Relaxed structures: F-43m ErNiSb(110) on Imma MgB7(011)

3 cells of ErNiSb(110) on 2 of MgB7(011), with [001] along [100]; the film is strained by −0.5% and −4.8% in the plane and +1.7% along its normal. The learned potential PET-MAD placed the film on the substrate, for up to three pairs of terminations. DFT then relaxed up to 6 Å on each side of the interface, with the rest of the substrate held and the rest of the film rigid, and the same atoms of each slab alone.

The interface (168 B, 30 Er, 24 Mg, 30 Ni and 30 Sb atoms), relaxed in r2SCAN+rVV10:
282
Lattice="5.9545 0 0 0 13.1902 0 0 0 53.76" pbc="T T F"
B 1.6 0.401 6.725
B 4.358 0.41 6.726
B 2.128 2.179 6.68
B 3.829 2.177 6.675
B 1.381 7.005 6.726
B 4.578 6.996 6.725
B 0.851 8.772 6.675
B 5.105 8.774 6.68
Mg 3 4.418 6.824
Mg 0.023 11.013 6.824
B 5.952 5.987 6.966
B 2.975 12.582 6.966
B 0.001 0.289 7.256
B 2.978 6.884 7.256
B 2.978 1.001 7.6
B 0.001 7.596 7.6
B 0.91 2.99 7.651
B 5.045 2.989 7.652
B 2.068 9.584 7.652
B 3.888 9.585 7.651
B 0.002 4.529 7.891
B 2.979 11.124 7.891
B 5.954 1.719 8.474
B 2.977 8.314 8.474
B 1.452 4.094 8.931
B 4.506 4.096 8.934
B 1.529 10.691 8.934
B 4.429 10.69 8.931
Mg 1.512 6.505 9.023
Mg 4.441 6.507 9.024
Mg 1.464 13.102 9.024
Mg 4.489 13.1 9.023
B 2.978 4.867 9.066
B 0.001 11.462 9.066
B 1.466 2.366 9.319
B 4.488 2.367 9.32
B 1.511 8.962 9.32
B 4.444 8.961 9.319
B 2.978 1.473 9.366
B 0.001 8.069 9.366
B 0.001 4.807 9.739
B 2.978 11.402 9.739
B 0.001 1.979 10.314
B 2.978 8.574 10.314
B 0.92 3.521 10.585
B 5.037 3.521 10.586
B 0 6.387 10.627
B 2.059 10.116 10.586
B 3.897 10.116 10.585
B 2.977 12.982 10.627
B 2.977 5.556 10.668
B 0 12.151 10.668
B 0 0.638 11.401
B 2.977 7.233 11.401
B 1.506 6.164 11.523
B 4.448 6.164 11.523
B 1.471 12.759 11.523
B 4.484 12.759 11.523
Mg 2.977 1.877 11.576
Mg 0 8.472 11.576
B 2.05 4.406 11.673
B 3.904 4.406 11.673
B 0.927 11.001 11.673
B 5.027 11.001 11.673
B 0.927 0.485 12.943
B 5.027 0.485 12.943
B 2.05 7.08 12.943
B 3.904 7.08 12.943
Mg 0 3.014 13.04
Mg 2.977 9.609 13.04
B 1.506 5.321 13.093
B 4.448 5.321 13.093
B 1.471 11.916 13.093
B 4.484 11.916 13.093
B 2.977 4.253 13.215
B 0 10.848 13.215
B 0 5.15 13.951
B 2.977 5.938 13.963
B 2.977 11.745 13.951
B 0 12.534 13.963
B 2.05 1.345 14.051
B 3.904 1.345 14.051
B 0.927 7.94 14.051
B 5.027 7.94 14.051
B 2.977 2.877 14.284
B 0 9.472 14.284
B 2.977 0.075 14.905
B 0 6.67 14.905
B 1.506 2.495 15.289
B 4.448 2.495 15.289
B 0 3.369 15.335
B 1.471 9.09 15.289
B 4.483 9.09 15.289
B 2.977 9.964 15.335
Mg 1.489 4.928 15.503
Mg 4.466 4.928 15.503
Mg 1.489 11.523 15.503
Mg 4.466 11.523 15.503
B 1.506 0.765 15.717
B 4.448 0.765 15.717
B 2.977 6.487 15.672
B 1.471 7.36 15.717
B 4.483 7.36 15.717
B 0 13.082 15.672
B 2.977 3.185 16.102
B 0 9.78 16.102
B 2.977 0.383 16.723
B 0 6.978 16.723
B 2.05 1.915 16.956
B 3.904 1.915 16.956
B 0 3.917 17.044
B 0.927 8.51 16.956
B 5.027 8.51 16.956
B 2.977 10.512 17.044
B 2.977 4.706 17.055
B 0 11.301 17.055
B 0 5.603 17.792
B 2.977 12.198 17.792
B 1.471 4.534 17.913
B 4.483 4.534 17.913
B 1.506 11.129 17.913
B 4.448 11.129 17.913
Mg 0 0.247 17.967
Mg 2.977 6.842 17.967
B 0.927 2.775 18.063
B 5.027 2.775 18.063
B 2.05 9.371 18.063
B 3.904 9.371 18.063
B 0.927 5.45 19.334
B 5.027 5.45 19.334
B 2.05 12.045 19.334
B 3.904 12.045 19.334
Mg 2.977 1.383 19.43
Mg 0 7.979 19.43
B 1.471 3.691 19.484
B 4.484 3.691 19.484
B 1.506 10.286 19.484
B 4.448 10.286 19.484
B 0 2.623 19.605
B 2.977 9.218 19.605
B 0.002 4.286 20.335
B 2.977 10.881 20.337
B 2.973 3.521 20.358
B 3.909 6.339 20.441
B 0.002 10.101 20.373
B 0.921 12.916 20.418
B 5.032 12.915 20.409
B 2.046 6.338 20.452
B 5.949 1.258 20.657
B 2.983 7.871 20.687
B 2.974 5.057 21.281
B 5.953 11.643 21.275
B 4.477 0.872 21.648
B 1.458 0.881 21.661
B 2.97 1.74 21.705
B 1.519 7.499 21.717
B 4.458 7.495 21.698
B 0.004 8.37 21.761
Mg 4.468 3.307 21.933
Mg 1.497 3.341 21.975
B 0.004 4.968 21.962
Mg 1.498 9.95 22.003
Mg 4.472 9.954 22.001
B 2.978 11.55 21.96
B 1.52 5.765 22.119
B 4.424 5.759 22.074
B 4.493 12.347 22.067
B 1.452 12.351 22.083
B 5.937 1.531 22.477
B 2.998 8.153 22.521
B 2.976 5.337 23.106
B 5.94 11.947 23.11
B 0.902 0.288 23.32
B 5.006 0.276 23.31
B 3.892 6.887 23.349
B 2.096 6.89 23.367
B 2.965 2.237 23.452
B 5.943 2.942 23.573
B 0.021 8.88 23.552
B 2.999 9.557 23.649
B 2.98 3.887 24.1
Mg 5.407 5.169 24.173
B 0.022 10.57 24.188
Mg 2.963 11.88 24.209
B 1.582 2.921 24.341
B 4.375 2.868 24.342
B 2.023 1.135 24.424
B 5.111 7.631 24.444
B 0.93 7.664 24.43
B 4.565 9.443 24.431
B 1.426 9.59 24.372
B 3.89 1.068 24.453
Ni 0.086 2.124 25.517
Ni 0.23 6.681 26.066
Ni 1.011 10.862 26.14
Er 2.636 8.523 26.183
Er 2.457 4.109 26.563
Sb 5.263 13.056 26.594
Er 2.255 0.217 26.766
Sb 5.503 8.909 26.786
Sb 5.48 4.388 26.875
Sb 2.512 10.947 28.705
Er 5.624 2.127 28.768
Sb 2.557 6.566 28.837
Ni 3.956 8.792 28.826
Er 5.541 6.609 28.88
Er 5.518 11.038 28.874
Ni 4.005 13.168 28.926
Sb 2.626 2.205 29.033
Ni 4.013 4.386 28.976
Sb 5.488 0.003 31.118
Ni 1.022 2.182 31.143
Sb 5.498 4.371 31.114
Ni 1.019 6.601 31.128
Er 2.509 8.799 31.076
Sb 5.475 8.796 31.102
Ni 1 10.973 31.102
Er 2.513 13.135 31.113
Er 2.516 4.415 31.151
Sb 2.516 2.189 33.351
Er 5.501 2.19 33.352
Ni 4.001 4.389 33.352
Sb 2.516 6.586 33.351
Er 5.501 6.587 33.352
Ni 4.001 8.785 33.352
Sb 2.516 10.982 33.351
Er 5.501 10.983 33.352
Ni 4.001 13.182 33.352
Ni 1.024 2.19 35.599
Er 2.524 4.388 35.6
Sb 5.494 4.387 35.598
Ni 1.024 6.587 35.599
Er 2.524 8.785 35.6
Sb 5.494 8.784 35.598
Ni 1.024 10.984 35.599
Er 2.524 13.182 35.6
Sb 5.494 13.181 35.598
Sb 2.516 2.189 37.846
Er 5.501 2.19 37.847
Ni 4.001 4.389 37.847
Sb 2.516 6.586 37.846
Er 5.501 6.587 37.847
Ni 4.001 8.785 37.847
Sb 2.516 10.982 37.846
Er 5.501 10.983 37.847
Ni 4.001 13.182 37.847
Ni 1.024 2.19 40.094
Er 2.524 4.388 40.094
Sb 5.494 4.387 40.093
Ni 1.024 6.587 40.094
Er 2.524 8.785 40.094
Sb 5.494 8.784 40.093
Ni 1.024 10.984 40.094
Er 2.524 13.182 40.094
Sb 5.494 13.181 40.093
Sb 2.516 2.189 42.34
Er 5.501 2.19 42.342
Ni 4.001 4.389 42.342
Sb 2.516 6.586 42.34
Er 5.501 6.587 42.342
Ni 4.001 8.785 42.342
Sb 2.516 10.982 42.34
Er 5.501 10.983 42.342
Ni 4.001 13.182 42.342
Ni 0.996 2.188 44.615
Er 2.524 4.387 44.608
Sb 5.499 4.388 44.63
Ni 0.996 6.585 44.615
Er 2.524 8.784 44.608
Sb 5.499 8.784 44.63
Ni 0.996 10.982 44.615
Er 2.524 13.18 44.608
Sb 5.499 13.181 44.63
Ni 3.911 4.386 46.737
Ni 3.911 8.783 46.737
Ni 3.911 13.179 46.737
Er 5.537 2.191 46.919
Er 5.537 6.588 46.919
Er 5.537 10.984 46.919
Sb 2.551 2.186 46.973
Sb 2.551 6.582 46.973
Sb 2.551 10.979 46.973

The strained slab of F-43m ErNiSb(110) alone (30 Er, 30 Ni and 30 Sb atoms), relaxed in r2SCAN+rVV10:
90
Lattice="5.9545 0 0 0 13.1902 0 0 0 33.6" pbc="T T F"
Sb 5.474 0.013 6.58
Sb 5.474 4.41 6.58
Sb 5.474 8.806 6.58
Er 2.508 0.013 6.751
Er 2.508 4.41 6.751
Er 2.508 8.806 6.751
Ni 0.967 2.211 6.893
Ni 0.967 6.608 6.893
Ni 0.967 11.005 6.893
Er 5.51 2.211 8.94
Er 5.51 6.608 8.94
Er 5.51 11.005 8.94
Ni 3.953 0.013 8.969
Sb 2.534 2.211 8.951
Ni 3.953 4.41 8.968
Sb 2.534 6.608 8.951
Ni 3.953 8.806 8.969
Sb 2.534 11.005 8.952
Er 2.516 0.013 11.198
Sb 5.488 0.013 11.198
Ni 1.027 2.212 11.204
Er 2.516 4.41 11.198
Sb 5.488 4.41 11.198
Ni 1.027 6.608 11.204
Er 2.516 8.806 11.198
Sb 5.488 8.807 11.198
Ni 1.027 11.005 11.204
Ni 4.002 0.014 13.44
Sb 2.517 2.211 13.439
Er 5.502 2.212 13.441
Ni 4.002 4.411 13.44
Sb 2.517 6.608 13.439
Er 5.502 6.609 13.441
Ni 4.002 8.807 13.44
Sb 2.517 11.005 13.439
Er 5.502 11.006 13.441
Er 2.525 0.014 15.688
Sb 5.494 0.013 15.686
Ni 1.024 2.212 15.687
Er 2.525 4.411 15.688
Sb 5.494 4.41 15.686
Ni 1.024 6.609 15.687
Er 2.525 8.807 15.688
Sb 5.494 8.806 15.686
Ni 1.024 11.006 15.687
Ni 4.002 0.014 17.935
Sb 2.517 2.211 17.934
Er 5.502 2.212 17.935
Ni 4.002 4.411 17.935
Sb 2.517 6.608 17.934
Er 5.502 6.609 17.935
Ni 4.002 8.807 17.935
Sb 2.517 11.005 17.934
Er 5.502 11.006 17.935
Er 2.525 0.014 20.183
Sb 5.494 0.013 20.181
Ni 1.024 2.212 20.182
Er 2.525 4.411 20.183
Sb 5.494 4.41 20.181
Ni 1.024 6.609 20.182
Er 2.525 8.807 20.183
Sb 5.494 8.806 20.181
Ni 1.024 11.006 20.182
Ni 4.002 0.014 22.43
Sb 2.517 2.211 22.429
Er 5.502 2.212 22.43
Ni 4.002 4.411 22.43
Sb 2.517 6.608 22.429
Er 5.502 6.609 22.43
Ni 4.002 8.807 22.43
Sb 2.517 11.005 22.429
Er 5.502 11.006 22.43
Er 2.525 0.012 24.697
Sb 5.499 0.013 24.718
Ni 0.996 2.211 24.703
Er 2.525 4.409 24.697
Sb 5.499 4.41 24.718
Ni 0.996 6.607 24.703
Er 2.525 8.806 24.697
Sb 5.499 8.806 24.718
Ni 0.996 11.004 24.703
Ni 3.911 0.011 26.825
Ni 3.911 4.408 26.825
Ni 3.911 8.805 26.825
Er 5.538 2.213 27.007
Er 5.538 6.61 27.007
Er 5.538 11.006 27.007
Sb 2.551 2.208 27.061
Sb 2.551 6.604 27.061
Sb 2.551 11.001 27.061
